Relaxed structures from a DFT study of Ag on C's site in SiC (P63mc)

They can include metastable forms and reference structures, such as a clean host or a free molecule. Learned potentials proposed many of the starting structures, and made any amorphous part.

A periodic cell (AgC47Si48, charge +1), relaxed in HSE06:
96
Lattice="0 0 10.0772 9.2335 5.3309 0 0 10.6619 0" pbc="T T T"
Si 6.156 5.339 0.006
Si 1.546 7.986 0.025
Si 4.608 8.011 0.002
Si 3.077 10.672 0.002
Si 6.146 10.675 0.003
Si 7.69 13.316 0.024
C 0.001 0.003 1.85
C 1.635 2.745 1.758
C 7.642 8.055 1.791
C 4.63 2.684 1.884
C 0.002 5.34 1.889
C 6.164 5.346 1.899
C 3.095 5.357 1.883
C 1.544 8.007 1.908
C 4.618 8.016 1.89
C 3.071 10.678 1.897
C 6.15 10.679 1.891
C 7.696 13.335 1.905
Si 0.039 1.899 2.075
Si 3.086 1.803 2.488
Si 1.558 4.469 2.491
Si 4.622 4.457 2.516
Si 7.699 4.453 2.516
Si 0.001 7.114 2.522
Si 3.085 7.126 2.518
Si 6.16 7.129 2.498
Si 1.529 9.79 2.519
Si 4.613 9.789 2.519
Si 7.688 9.787 2.505
Si 6.155 12.448 2.518
Ag 9.228 6.806 4.262
C 3.085 1.784 4.398
C 4.62 4.448 4.412
C 1.554 4.484 4.397
C 3.085 7.119 4.411
C 6.145 7.109 4.408
C 1.539 9.761 4.426
C 4.602 9.778 4.415
C 7.689 9.782 4.412
C 6.144 12.419 4.41
C 9.228 12.433 4.418
C 7.655 15.053 4.423
Si -0.001 5.334 5.043
Si 6.152 5.331 5.049
Si 3.102 5.358 5.035
Si 4.594 8.01 5.042
Si 3.07 10.67 5.048
Si 6.129 10.669 5.043
Si 4.638 13.337 5.036
Si 1.705 2.796 5.101
Si 1.541 7.963 5.053
Si 7.674 13.277 5.051
Si 7.515 8.1 5.163
Si 9.199 15.525 5.345
C 1.544 2.674 6.938
C 3.083 5.339 6.914
C 6.155 5.332 6.929
C 1.539 7.984 6.941
C 4.607 8.001 6.924
C 3.072 10.664 6.927
C 6.146 10.665 6.923
C 9.232 10.664 6.924
C 4.624 13.328 6.915
C 7.69 13.312 6.941
C 7.67 8.008 6.988
C 9.227 15.914 7.113
Si 3.113 3.575 7.549
Si 1.546 6.212 7.566
Si 4.618 6.228 7.563
Si 7.681 6.21 7.587
Si 3.07 8.884 7.569
Si 6.118 8.906 7.578
Si 9.232 8.902 7.559
Si 1.546 11.542 7.572
Si 7.686 11.541 7.568
Si 4.613 11.557 7.562
Si 6.161 14.214 7.568
Si 9.232 14.141 7.652
C 1.548 0.9 9.449
C 0.004 3.566 9.433
C 3.12 3.585 9.412
C 6.12 8.915 9.438
C 6.169 3.562 9.46
C 1.546 6.217 9.457
C 4.625 6.236 9.454
C 7.686 6.228 9.46
C 0.002 8.839 9.506
C 3.069 8.894 9.461
C 7.691 11.547 9.459
C 4.613 11.565 9.454
Si 1.585 2.702 9.993
Si 7.662 8.027 10.011
Si -0.001 10.648 10.041
Si 4.628 2.679 10.071
Si 0.001 5.336 10.074
Si 3.091 5.345 10.071

A periodic cell (AgC47Si48, net moment 1 μB), relaxed in HSE06:
96
Lattice="0 0 10.0772 9.2335 5.3309 0 0 10.6619 0" pbc="T T T"
Si 4.624 2.671 0.01
Si 3.087 5.334 0.01
Si 6.157 5.332 0.007
Si 1.536 7.982 0.012
Si 4.607 7.998 0.009
Si 3.071 10.654 0.006
Si 6.142 10.665 0.01
Si 9.223 10.66 0.006
Si 7.691 13.317 0.011
C 1.572 2.686 1.818
C 7.643 8.012 1.83
C 9.22 15.944 1.834
C 3.078 5.337 1.895
C 6.156 5.332 1.891
C 1.531 7.989 1.899
C 4.605 7.997 1.894
C 3.064 10.654 1.893
C 6.144 10.659 1.898
C 9.22 10.655 1.893
C 4.62 13.325 1.895
C 7.688 13.317 1.896
Si 9.212 7.101 2.199
Si 3.075 1.775 2.502
Si 1.536 4.444 2.504
Si 4.617 4.443 2.519
Si 3.071 7.107 2.532
Si 6.14 7.106 2.512
Si 1.523 9.767 2.517
Si 4.604 9.77 2.527
Si 7.681 9.765 2.516
Si 6.149 12.433 2.533
Si 9.224 12.431 2.528
Si 7.684 15.092 2.514
C 1.526 4.51 4.385
C 4.638 4.456 4.397
C 3.075 7.122 4.421
C 6.114 7.099 4.412
C 1.518 9.764 4.421
C 4.602 9.77 4.42
C 7.679 9.758 4.42
C 3.115 12.394 4.383
C 6.158 12.424 4.422
C 9.222 12.428 4.421
C 7.661 15.064 4.414
Ag 0.387 1.978 4.471
Si 6.146 5.324 5.044
Si 1.531 7.968 5.049
Si 4.584 8.005 5.046
Si 3.063 10.654 5.047
Si 6.128 10.668 5.048
Si 9.222 10.655 5.047
Si 7.681 13.29 5.047
Si 4.618 2.69 5.068
Si 3.103 5.329 5.066
Si 7.509 8.042 5.138
Si 9.175 15.791 5.148
Si 2.222 3.066 5.368
C 6.148 5.326 6.933
C 1.532 7.989 6.932
C 4.61 8.004 6.93
C 3.071 10.661 6.932
C 6.147 10.658 6.931
C 9.231 10.656 6.932
C 7.698 13.316 6.931
C 3.083 5.372 6.958
C 7.663 7.998 6.979
C 4.654 13.31 6.958
C 9.219 15.957 6.987
C 1.54 2.667 7.061
Si 3.125 3.58 7.567
Si 1.543 6.219 7.575
Si 4.615 6.235 7.576
Si 7.677 6.208 7.574
Si 3.068 8.879 7.565
Si 6.123 8.901 7.579
Si 9.226 8.889 7.576
Si 1.538 11.54 7.576
Si 7.685 11.543 7.565
Si 4.619 11.551 7.575
Si 6.169 14.205 7.576
Si 9.231 14.175 7.584
C 3.118 3.577 9.46
C 1.535 6.21 9.468
C 4.626 6.228 9.466
C 7.69 6.217 9.453
C 3.068 8.878 9.458
C 6.128 8.9 9.451
C 9.224 8.89 9.456
C 1.538 11.54 9.457
C 7.684 11.545 9.458
C 4.607 11.55 9.468
C 6.168 14.219 9.467
C 9.232 14.182 9.455
Si 1.566 2.682 10.023
Si 7.667 8.007 10.038
Si 9.229 15.964 10.04

A periodic cell (AgC47Si48, charge -1), relaxed in HSE06:
96
Lattice="0 0 10.0772 9.2335 5.3309 0 0 10.6619 0" pbc="T T T"
Si 4.622 2.675 0.004
Si 3.088 5.331 0.005
Si 6.157 5.332 0.01
Si 1.533 7.981 0.02
Si 4.604 8.001 0.015
Si 3.066 10.657 0.006
Si 6.139 10.664 0.018
Si 9.223 10.655 0.006
Si 7.691 13.314 0.017
C 1.609 2.707 1.766
C 7.643 8.015 1.815
C 9.221 15.944 1.821
C 3.082 5.342 1.891
C 6.156 5.332 1.894
C 1.533 7.993 1.907
C 4.607 7.999 1.899
C 3.063 10.656 1.893
C 6.149 10.659 1.905
C 9.221 10.653 1.893
C 4.626 13.326 1.891
C 7.69 13.318 1.901
Si 0.021 1.798 2.192
Si 3.072 1.784 2.494
Si 1.542 4.436 2.497
Si 4.616 4.444 2.519
Si 3.072 7.111 2.535
Si 6.153 7.111 2.515
Si 7.685 9.747 2.526
Si 1.51 9.781 2.527
Si 4.604 9.773 2.529
Si 6.152 12.433 2.536
Si 9.225 12.429 2.53
Si 7.694 15.101 2.518
C 1.535 4.529 4.378
C 4.632 4.453 4.398
C 3.068 7.132 4.423
C 6.098 7.097 4.416
C 7.68 9.733 4.429
C 1.495 9.779 4.431
C 4.596 9.77 4.423
C 3.136 12.394 4.376
C 6.161 12.413 4.424
C 9.219 12.424 4.424
C 7.649 15.049 4.418
Ag 0.316 1.931 4.461
Si 6.144 5.323 5.042
Si 1.521 7.979 5.049
Si 4.579 8.005 5.047
Si 9.219 10.644 5.042
Si 3.053 10.657 5.042
Si 6.132 10.655 5.048
Si 7.678 13.285 5.048
Si 4.615 2.684 5.062
Si 3.096 5.331 5.061
Si 7.505 8.004 5.172
Si 9.138 15.803 5.188
Si 2.171 3.038 5.321
C 6.143 5.324 6.933
C 1.527 7.985 6.935
C 4.602 8.003 6.934
C 3.064 10.66 6.929
C 6.141 10.655 6.933
C 9.225 10.65 6.93
C 7.691 13.309 6.936
C 1.532 2.662 7.043
C 3.078 5.371 6.95
C 7.637 8.004 7.013
C 4.651 13.306 6.95
C 9.211 15.93 7.025
Si 3.118 3.576 7.537
Si 1.537 6.215 7.573
Si 4.611 6.232 7.575
Si 7.675 6.206 7.583
Si 3.061 8.878 7.566
Si 6.112 8.902 7.594
Si 9.218 8.88 7.573
Si 1.527 11.537 7.573
Si 4.613 11.549 7.572
Si 7.68 11.537 7.566
Si 6.164 14.204 7.575
Si 9.226 14.163 7.6
C 3.13 3.584 9.431
C 9.226 8.891 9.449
C 1.54 11.54 9.45
C 1.535 6.209 9.467
C 4.625 6.231 9.466
C 7.685 6.213 9.457
C 3.064 8.878 9.46
C 6.118 8.905 9.46
C 7.682 11.541 9.461
C 4.606 11.552 9.467
C 6.17 14.217 9.466
C 9.231 14.171 9.466
Si 1.577 2.687 10.006
Si 7.67 8.005 10.042
Si 9.228 15.968 10.046

A periodic cell (AgC47Si48, charge -2, net moment 1 μB), relaxed in HSE06:
96
Lattice="0 0 10.0772 9.2335 5.3309 0 0 10.6619 0" pbc="T T T"
Si 4.619 2.676 0.004
Si 3.088 5.328 0.004
Si 6.161 5.334 0.011
Si 1.534 7.976 0.021
Si 4.601 8.001 0.018
Si 3.063 10.66 0.007
Si 6.135 10.667 0.02
Si 9.224 10.651 0.007
Si 7.691 13.311 0.018
C 1.605 2.704 1.774
C 7.642 8.015 1.819
C 9.223 15.94 1.822
C 3.082 5.337 1.889
C 6.16 5.333 1.895
C 1.536 7.987 1.904
C 4.605 7.999 1.9
C 3.061 10.658 1.893
C 6.146 10.663 1.903
C 9.221 10.65 1.892
C 4.625 13.328 1.889
C 7.691 13.316 1.9
Si 0.021 1.792 2.214
Si 3.068 1.784 2.502
Si 1.539 4.431 2.503
Si 4.619 4.444 2.522
Si 3.074 7.104 2.539
Si 6.153 7.115 2.524
Si 1.515 9.771 2.535
Si 4.602 9.775 2.532
Si 7.68 9.754 2.534
Si 6.151 12.437 2.539
Si 9.228 12.426 2.532
Si 7.699 15.099 2.525
C 1.541 4.534 4.379
C 4.644 4.458 4.4
C 3.08 7.107 4.425
C 6.095 7.112 4.418
C 1.547 9.698 4.427
C 4.594 9.774 4.422
C 7.633 9.816 4.426
C 3.158 12.394 4.378
C 6.155 12.439 4.425
C 9.223 12.42 4.423
C 7.667 15.049 4.419
Ag 0.26 1.924 4.474
Si 6.167 5.337 5.037
Si 1.539 7.947 5.048
Si 4.584 8.004 5.044
Si 9.211 10.642 5.035
Si 3.05 10.652 5.036
Si 6.114 10.685 5.048
Si 7.684 13.295 5.044
Si 4.619 2.695 5.061
Si 3.104 5.318 5.061
Si 7.496 8.086 5.165
Si 9.212 15.771 5.167
Si 2.14 3.012 5.296
C 6.148 5.326 6.932
C 3.079 5.366 6.95
C 1.53 7.975 6.938
C 4.597 8.003 6.935
C 9.225 10.648 6.928
C 3.061 10.661 6.929
C 6.133 10.663 6.938
C 4.649 13.311 6.95
C 7.69 13.307 6.935
C 1.529 2.66 7.037
C 7.623 8.018 7.027
C 9.217 15.919 7.029
Si 3.111 3.572 7.526
Si 1.538 6.209 7.572
Si 4.612 6.231 7.572
Si 7.685 6.213 7.567
Si 3.058 8.877 7.564
Si 6.106 8.905 7.594
Si 9.211 8.874 7.567
Si 1.518 11.536 7.567
Si 7.678 11.537 7.564
Si 4.608 11.554 7.572
Si 6.164 14.205 7.572
Si 9.226 14.161 7.595
C 3.126 3.582 9.429
C 9.224 8.89 9.45
C 1.538 11.54 9.45
C 1.535 6.205 9.466
C 4.626 6.23 9.466
C 7.687 6.214 9.452
C 3.061 8.88 9.461
C 6.11 8.909 9.466
C 7.681 11.538 9.46
C 4.602 11.554 9.466
C 6.17 14.218 9.466
C 9.232 14.164 9.467
Si 1.572 2.685 10.011
Si 7.667 8.005 10.047
Si 9.227 15.965 10.048

A periodic cell (AgC47Si48, net moment 1 μB), relaxed in HSE06:
96
Lattice="0 0 10.0772 9.2335 5.3309 0 0 10.6619 0" pbc="T T T"
Si 4.626 2.681 0.008
Si 3.084 5.35 0.009
Si 1.535 7.995 0.003
Si 7.692 13.323 0.003
C 1.553 2.7 1.848
C 7.636 8.043 1.81
C 9.218 15.97 1.819
C 4.615 2.681 1.893
C 6.149 5.348 1.882
C 3.078 5.352 1.893
C 1.535 8.005 1.888
C 4.607 8.014 1.883
C 3.07 10.684 1.884
C 6.141 10.676 1.882
C 9.228 10.669 1.88
C 7.683 13.329 1.887
Si 9.187 7.14 2.224
Si 3.073 1.798 2.513
Si 7.681 4.445 2.504
Si 1.538 4.465 2.512
Si 4.613 4.459 2.521
Si 3.071 7.128 2.525
Si 6.142 7.124 2.503
Si 1.527 9.789 2.49
Si 4.604 9.789 2.517
Si 7.68 9.793 2.496
Si 6.148 12.446 2.524
Si 9.226 12.444 2.512
C 3.12 1.806 4.414
C 1.567 4.521 4.407
C 4.614 4.462 4.415
C 3.078 7.144 4.415
C 6.135 7.122 4.404
C 1.566 9.806 4.37
C 4.604 9.788 4.411
C 7.691 9.801 4.395
C 6.15 12.419 4.412
C 9.227 12.421 4.394
C 7.604 15.048 4.382
Ag 0.128 1.369 4.487
Si 4.652 2.688 5.043
Si 0.003 5.342 5.037
Si 6.147 5.341 5.036
Si 3.101 5.381 5.042
Si 4.592 8.021 5.037
Si 3.077 10.69 5.037
Si 6.134 10.675 5.036
Si 1.504 7.997 5.064
Si 7.561 8.098 5.08
Si 7.692 13.289 5.057
Si 1.765 2.855 5.165
Si 9.192 15.225 5.342
C 4.626 2.68 6.929
C 0.002 5.343 6.924
C 3.092 5.347 6.927
C 6.159 5.341 6.923
C 4.617 8.012 6.92
C 7.69 8.014 6.936
C 3.07 10.676 6.922
C 6.147 10.668 6.919
C 1.585 2.713 7.003
C 9.227 5.329 7.047
C 1.566 7.982 6.951
C 7.667 13.308 6.952
Si 1.544 0.909 7.567
Si 0.009 3.575 7.559
Si 3.122 3.591 7.59
Si 6.161 3.557 7.567
Si 1.554 6.22 7.569
Si 4.621 6.24 7.557
Si 7.687 6.231 7.565
Si -0.001 8.84 7.567
Si 3.079 8.892 7.564
Si 6.137 8.905 7.552
Si 7.684 11.548 7.566
Si 4.614 11.566 7.556
C 7.682 6.232 9.445
C 6.13 8.909 9.429
C 9.231 8.895 9.442
C 4.612 11.569 9.45
C 1.541 0.902 9.451
C 3.107 3.583 9.467
C 6.161 3.567 9.459
C 1.541 6.216 9.459
C 4.616 6.24 9.45
C 3.07 8.901 9.456
C 7.689 11.546 9.455
C 9.231 14.18 9.458
Si 1.555 2.688 10.042
Si 7.667 8.02 10.022
Si 9.226 15.971 10.021
Si 6.15 5.344 10.073
Si 4.605 8.013 10.073
Si 3.075 10.678 10.074
Si 6.144 10.675 10.071
Si 9.231 10.667 10.072

A periodic cell (AgC47Si48, charge -3), relaxed in HSE06:
96
Lattice="0 0 10.0772 9.2335 5.3309 0 0 10.6619 0" pbc="T T T"
Si 4.64 2.682 0.012
Si 0.007 5.32 -0.001
Si 3.097 5.34 0.009
Si 4.606 8.014 0.011
Si 6.149 10.674 0.009
C 1.582 2.697 1.813
C 7.66 8.022 1.816
C 0.002 10.589 1.767
C 0.003 5.321 1.881
C 3.091 5.335 1.89
C 6.163 5.343 1.882
C 1.546 7.988 1.876
C 4.61 8 1.891
C 3.078 10.676 1.882
C 6.155 10.668 1.891
C 4.634 13.33 1.894
C 7.702 13.318 1.873
Si 0.005 1.743 2.251
Si 3.071 1.795 2.531
Si 1.55 4.431 2.515
Si 4.628 4.446 2.527
Si 0.005 7.098 2.514
Si 3.076 7.107 2.534
Si 6.163 7.126 2.531
Si 1.529 9.778 2.497
Si 4.612 9.778 2.525
Si 7.691 9.758 2.52
Si 6.172 12.439 2.533
Si 7.709 15.106 2.496
C 4.635 4.446 4.417
C 1.577 4.486 4.403
C 0.007 7.058 4.39
C 3.059 7.097 4.416
C 6.029 7.137 4.41
C 1.621 9.719 4.366
C 4.605 9.787 4.412
C 7.666 9.787 4.41
C 6.201 12.42 4.413
C 3.221 12.454 4.41
C 7.615 15.039 4.364
Ag 0.056 1.496 4.506
Si 0.004 5.294 5.02
Si 3.098 5.34 5.032
Si 6.17 5.363 5.018
Si 4.551 8.02 5.034
Si 3.074 10.691 5.022
Si 6.149 10.667 5.03
Si 4.696 13.338 5.037
Si 1.792 2.771 5.147
Si 1.509 7.973 5.056
Si 7.501 8.046 5.138
Si 7.739 13.301 5.054
Si 9.226 15.3 5.272
C 0.005 5.331 6.919
C 3.099 5.342 6.923
C 6.166 5.344 6.915
C 1.574 7.967 6.944
C 4.606 8.014 6.929
C 3.073 10.674 6.918
C 6.144 10.677 6.924
C 4.643 13.34 6.929
C 7.667 13.302 6.947
C 0.001 0.028 7.012
C 1.609 2.722 7.026
C 7.634 8.059 7.02
Si 1.545 0.925 7.544
Si 7.697 6.258 7.542
Si 0.007 8.856 7.486
Si 0.006 3.556 7.551
Si 3.129 3.587 7.579
Si 1.558 6.21 7.558
Si 4.624 6.239 7.551
Si 3.073 8.889 7.56
Si 6.117 8.923 7.585
Si 7.689 11.545 7.559
Si 4.619 11.57 7.552
Si 6.172 14.222 7.561
C 0.007 3.561 9.441
C 7.69 6.228 9.433
C 0.011 8.843 9.407
C 1.556 11.559 9.435
C 3.137 3.585 9.46
C 6.176 3.568 9.456
C 1.551 6.206 9.454
C 4.628 6.241 9.451
C 3.074 8.9 9.455
C 6.116 8.916 9.461
C 7.699 11.539 9.453
C 4.62 11.57 9.451
Si 1.567 2.685 10.04
Si 7.682 8.011 10.042
Si 0.004 10.633 10.003
Si 6.169 5.347 10.075
Si 1.535 7.991 10.066
Si 3.077 10.679 10.075
Si 7.715 13.325 10.065

A periodic cell (AgC47Si48, charge -1, net moment 2 μB), relaxed in HSE06:
96
Lattice="0 0 10.0772 9.2335 5.3309 0 0 10.6619 0" pbc="T T T"
Si 4.629 2.675 0.01
Si 0 5.321 0.003
Si 3.093 5.336 0.01
Si 6.165 5.335 0.004
Si 1.537 7.979 0.006
Si 4.606 8.007 0.007
Si 3.069 10.666 0.003
Si 6.141 10.668 0.006
Si 7.699 13.312 0.007
C 1.6 2.7 1.79
C 7.624 8.033 1.781
C 9.23 15.912 1.782
C 3.085 5.336 1.893
C 6.165 5.335 1.896
C 1.54 7.983 1.89
C 4.605 8 1.891
C 9.232 10.649 1.896
C 3.067 10.666 1.896
C 6.145 10.668 1.89
C 4.626 13.33 1.893
C 7.693 13.314 1.891
Si 9.221 7.101 2.098
Si 3.069 1.791 2.515
Si 1.547 4.427 2.515
Si 4.622 4.445 2.521
Si 3.076 7.107 2.524
Si 6.157 7.122 2.513
Si 1.521 9.766 2.513
Si 4.607 9.777 2.522
Si 7.68 9.76 2.513
Si 6.155 12.437 2.524
Si 9.232 12.428 2.522
Si 7.708 15.098 2.513
Ag 0.028 1.794 4.32
C 4.63 4.449 4.415
C 1.58 4.499 4.414
C 0.001 7.091 4.415
C 3.082 7.11 4.412
C 6.09 7.117 4.412
C 1.57 9.702 4.412
C 4.604 9.781 4.415
C 7.649 9.833 4.412
C 3.151 12.444 4.414
C 6.16 12.44 4.412
C 7.671 15.044 4.413
Si 6.171 5.339 5.033
Si 3.11 5.358 5.038
Si 1.548 7.951 5.038
Si 4.581 8.011 5.037
Si 9.232 10.646 5.033
Si 3.065 10.667 5.034
Si 6.123 10.691 5.038
Si 4.658 13.341 5.039
Si 7.691 13.289 5.037
Si 1.803 2.815 5.192
Si 7.462 8.136 5.168
Si 0.007 10.39 5.168
C 0 5.325 6.922
C 3.092 5.341 6.926
C 6.159 5.332 6.922
C 1.542 7.977 6.926
C 4.603 8.003 6.926
C 3.074 10.663 6.922
C 6.141 10.673 6.926
C 4.634 13.333 6.927
C 7.694 13.311 6.926
C 1.594 2.696 7.028
C 7.647 8.023 7.015
C 0 10.606 7.014
Si 0.002 3.558 7.56
Si 3.127 3.581 7.591
Si 1.547 6.207 7.561
Si 4.623 6.23 7.562
Si 7.691 6.216 7.559
Si 0.003 8.834 7.583
Si 3.067 8.883 7.561
Si 6.114 8.911 7.583
Si 1.544 11.548 7.561
Si 7.689 11.54 7.561
Si 4.611 11.562 7.562
Si 6.17 14.215 7.562
C 0.001 3.56 9.441
C 7.69 6.216 9.438
C 0.003 8.828 9.443
C 6.108 8.914 9.443
C 1.546 11.546 9.441
C 3.129 3.583 9.451
C 1.546 6.205 9.456
C 4.627 6.231 9.457
C 3.065 8.886 9.456
C 7.69 11.537 9.456
C 4.609 11.562 9.456
C 6.172 14.217 9.458
Si 1.569 2.682 10.023
Si 7.663 8.014 10.019
Si 0 10.625 10.019

A periodic cell (AgC47Si48, charge +1, net moment 2 μB), relaxed in HSE06:
96
Lattice="0 0 10.0772 9.2335 5.3309 0 0 10.6619 0" pbc="T T T"
Si 0.001 5.33 -0.001
Si 3.091 5.345 0.008
Si 6.155 5.33 0.001
Si 1.542 7.984 0.007
Si 3.074 10.664 -0.001
Si 6.146 10.668 -0.001
Si 4.632 13.331 0.008
Si 7.691 13.312 0.006
C 1.579 2.697 1.811
C 7.633 8.028 1.802
C 9.222 15.946 1.816
C 4.622 2.669 1.892
C 3.084 5.343 1.891
C 6.156 5.332 1.892
C 1.535 7.994 1.893
C 4.61 8.005 1.884
C 3.066 10.667 1.894
C 6.147 10.662 1.886
C 9.231 10.658 1.891
C 7.691 13.317 1.889
Si 9.209 7.122 2.092
Si 3.079 1.787 2.502
Si 4.615 4.445 2.518
Si 1.548 4.453 2.505
Si 3.077 7.118 2.515
Si 6.143 7.111 2.502
Si 1.524 9.772 2.504
Si 4.607 9.777 2.516
Si 7.685 9.773 2.501
Si 6.152 12.432 2.514
Si 9.229 12.435 2.518
Si 7.686 15.09 2.508
Ag 0.171 1.736 4.363
C 4.613 4.446 4.413
C 1.587 4.543 4.403
C 3.082 7.147 4.406
C 6.106 7.1 4.404
C 1.522 9.77 4.412
C 4.6 9.781 4.412
C 7.69 9.77 4.406
C 3.13 12.446 4.406
C 6.156 12.404 4.405
C 9.229 12.428 4.413
C 7.626 15.013 4.408
Si 0.004 5.329 5.042
Si 6.142 5.321 5.043
Si 3.116 5.394 5.042
Si 1.534 7.973 5.044
Si 4.585 8.019 5.041
Si 3.067 10.671 5.044
Si 6.131 10.66 5.041
Si 4.662 13.332 5.042
Si 7.673 13.258 5.044
Si 7.478 8.078 5.141
Si 1.896 2.92 5.213
Si 9.148 15.639 5.202
C 0.003 5.327 6.923
C 3.09 5.345 6.928
C 6.153 5.327 6.925
C 1.541 7.987 6.927
C 4.61 8.002 6.924
C 3.074 10.665 6.923
C 6.149 10.662 6.923
C 4.63 13.328 6.927
C 7.691 13.308 6.93
C 1.588 2.697 7.019
C 7.678 8 6.973
C 9.225 15.942 7.012
Si 0.007 3.567 7.563
Si 3.135 3.587 7.602
Si 1.547 6.214 7.564
Si 4.622 6.229 7.565
Si 7.679 6.205 7.569
Si -0.001 8.826 7.597
Si 3.072 8.886 7.562
Si 6.124 8.902 7.572
Si 1.549 11.547 7.561
Si 7.691 11.537 7.564
Si 4.616 11.555 7.562
Si 6.165 14.21 7.566
C -0.001 3.56 9.443
C 7.688 6.217 9.446
C 6.125 8.905 9.438
C 1.541 11.55 9.443
C 3.122 3.58 9.465
C 1.545 6.213 9.456
C 4.625 6.23 9.455
C 0.001 8.842 9.459
C 3.07 8.888 9.454
C 7.692 11.54 9.454
C 4.611 11.558 9.454
C 6.168 14.216 9.457
Si 1.569 2.685 10.015
Si 7.663 8.013 10.01
Si 9.23 15.96 10.018
Si 4.606 8.003 10.076

A periodic cell (AgC47Si48, net moment 3 μB), relaxed in HSE06:
96
Lattice="0 0 10.0772 9.2335 5.3309 0 0 10.6619 0" pbc="T T T"
Si 4.632 2.675 0.015
Si 0.004 5.326 0.01
Si 3.094 5.34 0.015
Si 6.165 5.336 0.011
Si 1.542 7.983 0.014
Si 4.607 8.005 0.015
Si 3.075 10.667 0.01
Si 6.145 10.671 0.014
Si 7.698 13.314 0.015
C 1.584 2.691 1.828
C 7.652 8.023 1.824
C 0.003 10.612 1.825
C 4.629 2.672 1.898
C 0.002 5.324 1.902
C 3.09 5.338 1.898
C 6.166 5.336 1.903
C 1.542 7.987 1.897
C 4.61 8.003 1.897
C 3.074 10.667 1.902
C 6.149 10.669 1.896
C 7.697 13.318 1.898
Si -0.001 1.777 2.188
Si 3.086 1.787 2.52
Si 1.551 4.444 2.52
Si 4.624 4.447 2.53
Si 0.002 7.102 2.529
Si 3.08 7.109 2.532
Si 6.151 7.118 2.52
Si 1.537 9.763 2.52
Si 4.612 9.778 2.529
Si 7.684 9.777 2.52
Si 6.158 12.44 2.532
Si 7.701 15.095 2.521
Ag 0.002 1.781 4.437
C 1.586 4.513 4.416
C 4.632 4.451 4.423
C 0.003 7.096 4.423
C 3.082 7.11 4.419
C 6.077 7.116 4.417
C 1.585 9.694 4.416
C 4.608 9.781 4.423
C 7.648 9.851 4.416
C 3.165 12.443 4.416
C 6.16 12.441 4.419
C 7.664 15.033 4.418
Si 0.002 5.325 5.045
Si 6.168 5.338 5.046
Si 3.118 5.365 5.048
Si 1.554 7.945 5.049
Si 4.573 8.013 5.048
Si 3.076 10.666 5.045
Si 6.119 10.7 5.049
Si 4.667 13.345 5.049
Si 7.688 13.281 5.048
Si 1.836 2.834 5.168
Si 7.408 8.172 5.166
Si 0.011 10.329 5.165
C 0.003 5.328 6.931
C 3.094 5.342 6.937
C 6.162 5.334 6.931
C 1.544 7.981 6.937
C 4.607 8.005 6.936
C 3.078 10.665 6.931
C 6.145 10.673 6.937
C 4.634 13.336 6.937
C 7.697 13.313 6.937
C 1.585 2.692 7.008
C 7.656 8.023 7.008
C 0.004 10.614 7.007
Si 0.004 3.563 7.565
Si 3.124 3.58 7.596
Si 1.549 6.21 7.571
Si 4.626 6.232 7.571
Si 7.693 6.217 7.564
Si 0.005 8.839 7.595
Si 3.07 8.886 7.57
Si 6.119 8.911 7.596
Si 1.55 11.548 7.565
Si 7.692 11.542 7.57
Si 4.615 11.563 7.571
Si 6.172 14.217 7.571
C 0.004 3.558 9.452
C 3.12 3.578 9.465
C 1.548 6.21 9.464
C 4.629 6.231 9.465
C 7.697 6.22 9.45
C 0.005 8.843 9.463
C 3.07 8.889 9.464
C 6.122 8.909 9.463
C 7.694 11.541 9.464
C 1.545 11.551 9.451
C 4.612 11.562 9.464
C 6.172 14.22 9.465
Si 1.569 2.683 10.036
Si 7.67 8.014 10.034
Si 0.003 10.631 10.035

A periodic cell (AgC47Si48, charge +3), relaxed in DD-RSH-CAM:
96
Lattice="0 0 10.0772 9.2335 5.3309 0 0 10.6619 0" pbc="T T T"
Si 0 5.334 0
Si 3.085 5.342 0.005
Si 6.152 5.328 0
Si 1.545 7.983 0.005
Si 4.603 7.996 0.004
Si 3.082 10.659 0
Si 6.148 10.673 0.004
Si 4.631 13.327 0.004
Si 7.689 13.314 0.005
C 1.569 2.682 1.846
C 7.665 8.011 1.847
C -0.001 10.625 1.847
C 4.622 2.668 1.889
C 0 5.325 1.895
C 3.085 5.333 1.89
C 6.158 5.331 1.896
C 1.538 7.989 1.889
C 4.612 7.999 1.889
C 3.075 10.662 1.895
C 6.149 10.662 1.889
C 7.696 13.32 1.891
Si 0.001 1.774 2.029
Si 4.617 4.441 2.517
Si 1.547 4.459 2.5
Si 3.077 7.108 2.51
Si 6.135 7.104 2.501
Si 1.549 9.756 2.5
Si 4.614 9.772 2.517
Si 7.685 9.789 2.499
Si 3.096 12.435 2.5
Si 6.154 12.436 2.51
Si 9.232 12.435 2.516
Si 7.682 15.087 2.502
C 4.626 4.446 4.414
C 1.557 4.476 4.406
C 3.076 7.111 4.403
C 6.116 7.105 4.409
Ag 9.223 7.104 4.358
C 1.562 9.739 4.407
C 4.607 9.776 4.415
C 7.678 9.808 4.406
C 3.116 12.435 4.407
C 6.158 12.432 4.403
C 9.232 12.428 4.414
C 7.674 15.069 4.41
Si 3.118 5.364 5.048
Si 1.547 7.942 5.05
Si 4.562 8.013 5.047
Si 6.113 10.696 5.049
Si 4.666 13.343 5.047
Si 7.683 13.27 5.048
Si 0.001 5.338 5.056
Si 6.149 5.325 5.058
Si 3.085 10.656 5.055
Si 1.881 2.861 5.19
Si 7.343 8.2 5.194
Si 0.002 10.261 5.192
C 0 5.333 6.929
C 3.086 5.336 6.928
C 6.153 5.327 6.93
C 1.54 7.985 6.929
C 4.607 7.999 6.927
C 3.08 10.659 6.928
C 6.147 10.666 6.928
C 4.626 13.329 6.928
C 7.693 13.315 6.928
C 1.558 2.675 6.974
C 7.675 8.007 6.976
C 0 10.639 6.975
Si 0.001 3.579 7.563
Si 3.13 3.582 7.594
Si 1.545 6.212 7.571
Si 4.62 6.226 7.57
Si 7.673 6.206 7.564
Si 0 8.826 7.594
Si 3.071 8.882 7.57
Si 6.105 8.913 7.595
Si 1.562 11.537 7.563
Si 7.69 11.543 7.571
Si 4.614 11.557 7.57
Si 6.164 14.212 7.57
C 0.002 3.555 9.445
C 7.694 6.218 9.444
C 1.542 11.549 9.445
C 3.106 3.569 9.461
C 1.542 6.212 9.458
C 4.622 6.224 9.458
C 0.001 8.854 9.46
C 3.071 8.886 9.458
C 6.13 8.899 9.46
C 7.694 11.543 9.458
C 4.614 11.555 9.457
C 6.164 14.216 9.458
Si 1.567 2.681 10.007
Si 7.667 8.011 10.007
Si 0 10.629 10.007
